Relaxed structures: Cs2SCl4IBr

In Cs2SCl4IBr, every Cs atom was replaced by Rb or Tl. Each began in the structure of Cs2SCl4IBr, and the atoms and the lattice relaxed within its symmetry.

Cs2SCl4IBr (I4mm), relaxed in HSE06 (our DFT code):
{"group": "I4mm", "cell": {"a": 7.811, "c": 10.237}, "sites": [["Br", "2a", 0, 0, 0.753], ["Cl", "8c", 0.2096, 0.2096, 0.9984], ["Cs", "4b", 0, 0.5, 0.2467], ["I", "2a", 0, 0, 0.2608], ["S", "2a", 0, 0, 0.9994]]}

Cs2SCl4IBr (I4mm), relaxed in AM05 (Quantum ESPRESSO):
{"group": "I4mm", "cell": {"a": 7.796, "c": 10.259}, "sites": [["Br", "2a", 0, 0, 0.7537], ["Cl", "8c", 0.2107, 0.2107, 0.9982], ["Cs", "4b", 0, 0.5, 0.2465], ["I", "2a", 0, 0, 0.2615], ["S", "2a", 0, 0, 0.9992]]}

Cs2SCl4IBr (I4mm), relaxed in r2SCAN+SOC (our DFT code):
{"group": "I4mm", "cell": {"a": 7.777, "c": 9.85}, "sites": [["Br", "2a", 0, 0, 0.7387], ["Cl", "8c", 0.2131, 0.2131, 0.9983], ["Cs", "4b", 0, 0.5, 0.2467], ["I", "2a", 0, 0, 0.2749], ["S", "2a", 0, 0, 0.9998]]}

Cs2SCl4IBr (I4mm), relaxed in TM (VASP):
{"group": "I4mm", "cell": {"a": 7.687, "c": 9.405}, "sites": [["Br", "2a", 0, 0, 0.7272], ["Cl", "8c", 0.2147, 0.2147, 0.9986], ["Cs", "4b", 0, 0.5, 0.2471], ["I", "2a", 0, 0, 0.284], ["S", "2a", 0, 0, 0.0003]]}

Cs2SCl4IBr (I4mm), relaxed in LDA (SIESTA) (doubtful: it relaxed to a cell whose proportions differ from the given one's by over 8%):
{"group": "I4mm", "cell": {"a": 7.606, "c": 8.749}, "sites": [["Br", "2a", 0, 0, 0.7079], ["Cl", "8c", 0.2168, 0.2168, 0.9977], ["Cs", "4b", 0, 0.5, 0.2463], ["I", "2a", 0, 0, 0.3087], ["S", "2a", 0, 0, 0]]}

Rb2SCl4IBr (I4mm), relaxed in HSE06 (our DFT code):
{"group": "I4mm", "cell": {"a": 7.51, "c": 10.169}, "sites": [["Br", "2a", 0, 0, 0.7512], ["Cl", "8c", 0.2177, 0.2177, 0.9989], ["I", "2a", 0, 0, 0.261], ["Rb", "4b", 0, 0.5, 0.2462], ["S", "2a", 0, 0, 0.9997]]}

Rb2SCl4IBr (I4mm), relaxed in r2SCAN+SOC (our DFT code):
{"group": "I4mm", "cell": {"a": 7.453, "c": 9.947}, "sites": [["Br", "2a", 0, 0, 0.7416], ["Cl", "8c", 0.2219, 0.2219, 0.9991], ["I", "2a", 0, 0, 0.2696], ["Rb", "4b", 0, 0.5, 0.2463], ["S", "2a", 0, 0, 0]]}

Rb2SCl4IBr (I4mm), relaxed in TM (VASP):
{"group": "I4mm", "cell": {"a": 7.315, "c": 9.724}, "sites": [["Br", "2a", 0, 0, 0.7371], ["Cl", "8c", 0.2251, 0.2251, 0.9993], ["I", "2a", 0, 0, 0.2714], ["Rb", "4b", 0, 0.5, 0.247], ["S", "2a", 0, 0, 0.0002]]}

Rb2SCl4IBr (I4mm), relaxed in LDA (SIESTA) (doubtful: it relaxed to a cell whose proportions differ from the given one's by over 8%):
{"group": "I4mm", "cell": {"a": 7.408, "c": 8.764}, "sites": [["Br", "2a", 0, 0, 0.7101], ["Cl", "8c", 0.2222, 0.2222, 0.9983], ["I", "2a", 0, 0, 0.3035], ["Rb", "4b", 0, 0.5, 0.2467], ["S", "2a", 0, 0, 0.9999]]}

Tl2SCl4IBr (I4mm), relaxed in PBEsol (our DFT code):
{"group": "I4mm", "cell": {"a": 6.984, "c": 10.086}, "sites": [["Br", "2a", 0, 0, 0.7518], ["Cl", "8c", 0.2339, 0.2339, 0.0026], ["I", "2a", 0, 0, 0.2653], ["S", "2a", 0, 0, 0.003], ["Tl", "4b", 0, 0.5, 0.2348]]}

Tl2SCl4IBr (I4mm), relaxed in r2SCAN (our DFT code):
{"group": "I4mm", "cell": {"a": 7.151, "c": 10.212}, "sites": [["Br", "2a", 0, 0, 0.7502], ["Cl", "8c", 0.2306, 0.2306, 0.0009], ["I", "2a", 0, 0, 0.2626], ["S", "2a", 0, 0, 0.0014], ["Tl", "4b", 0, 0.5, 0.2411]]}

Tl2SCl4IBr (I4mm), relaxed in LDA (GPAW):
{"group": "I4mm", "cell": {"a": 6.8, "c": 9.85}, "sites": [["Br", "2a", 0, 0, 0.7456], ["Cl", "8c", 0.2388, 0.2388, 0.0015], ["I", "2a", 0, 0, 0.2677], ["S", "2a", 0, 0, 0.0016], ["Tl", "4b", 0, 0.5, 0.2396]]}

Tl2SCl4IBr (I4mm), relaxed in AM05 (Quantum ESPRESSO):
{"group": "I4mm", "cell": {"a": 7.106, "c": 10.667}, "sites": [["Br", "2a", 0, 0, 0.7713], ["Cl", "8c", 0.2302, 0.2302, 0.0093], ["I", "2a", 0, 0, 0.2601], ["S", "2a", 0, 0, 0.0096], ["Tl", "4b", 0, 0.5, 0.2109]]}

Tl2SCl4IBr (I4mm), relaxed in r2SCAN+SOC (our DFT code):
{"group": "I4mm", "cell": {"a": 7.122, "c": 10.268}, "sites": [["Br", "2a", 0, 0, 0.7517], ["Cl", "8c", 0.2314, 0.2314, 0.0022], ["I", "2a", 0, 0, 0.263], ["S", "2a", 0, 0, 0.0026], ["Tl", "4b", 0, 0.5, 0.2369]]}

Tl2SCl4IBr (I4mm), relaxed in TM (VASP):
{"group": "I4mm", "cell": {"a": 7.019, "c": 9.995}, "sites": [["Br", "2a", 0, 0, 0.744], ["Cl", "8c", 0.2339, 0.2339, 0.9999], ["I", "2a", 0, 0, 0.263], ["S", "2a", 0, 0, 0.0001], ["Tl", "4b", 0, 0.5, 0.2466]]}

Tl2SCl4IBr (I4mm), held on the lattice of Cs2SCl4IBr, relaxed in HSE06 (our DFT code):
{"group": "I4mm", "cell": {"a": 7.809, "c": 10.239}, "sites": [["Br", "2a", 0, 0, 0.7418], ["Cl", "8c", 0.2099, 0.2099, 0.9835], ["I", "2a", 0, 0, 0.2492], ["S", "2a", 0, 0, 0.9839], ["Tl", "4b", 0, 0.5, 0.2955]]}

Tl2SCl4IBr (I4mm), held on the lattice of Cs2SCl4IBr, relaxed in PBEsol (our DFT code):
{"group": "I4mm", "cell": {"a": 7.637, "c": 9.661}, "sites": [["Br", "2a", 0, 0, 0.7387], ["Cl", "8c", 0.2155, 0.2155, 0.9979], ["I", "2a", 0, 0, 0.2762], ["S", "2a", 0, 0, 0.9988], ["Tl", "4b", 0, 0.5, 0.2474]]}

Tl2SCl4IBr (I4mm), held on the lattice of Cs2SCl4IBr, relaxed in r2SCAN (our DFT code):
{"group": "I4mm", "cell": {"a": 7.773, "c": 9.87}, "sites": [["Br", "2a", 0, 0, 0.7318], ["Cl", "8c", 0.2137, 0.2137, 0.9868], ["I", "2a", 0, 0, 0.2639], ["S", "2a", 0, 0, 0.9875], ["Tl", "4b", 0, 0.5, 0.2848]]}

Tl2SCl4IBr (I4mm), held on the lattice of Cs2SCl4IBr, relaxed in r2SCAN+SOC (our DFT code):
{"group": "I4mm", "cell": {"a": 7.777, "c": 9.851}, "sites": [["Br", "2a", 0, 0, 0.7295], ["Cl", "8c", 0.2136, 0.2136, 0.986], ["I", "2a", 0, 0, 0.2641], ["S", "2a", 0, 0, 0.9865], ["Tl", "4b", 0, 0.5, 0.2879]]}

Tl2SCl4IBr (I4mm), held on the lattice of Cs2SCl4IBr, relaxed in TM (VASP):
{"group": "I4mm", "cell": {"a": 7.685, "c": 9.41}, "sites": [["Br", "2a", 0, 0, 0.7262], ["Cl", "8c", 0.2154, 0.2154, 0.9971], ["I", "2a", 0, 0, 0.2817], ["S", "2a", 0, 0, 0.998], ["Tl", "4b", 0, 0.5, 0.2529]]}

Tl2SCl4IBr (I4mm), held on the lattice of Cs2SCl4IBr, relaxed in LDA (SIESTA) (doubtful: it relaxed to a cell whose proportions differ from the given one's by over 8%):
{"group": "I4mm", "cell": {"a": 7.608, "c": 8.746}, "sites": [["Br", "2a", 0, 0, 0.708], ["Cl", "8c", 0.2177, 0.2177, 0.9972], ["I", "2a", 0, 0, 0.3063], ["S", "2a", 0, 0, 0.9986], ["Tl", "4b", 0, 0.5, 0.2492]]}
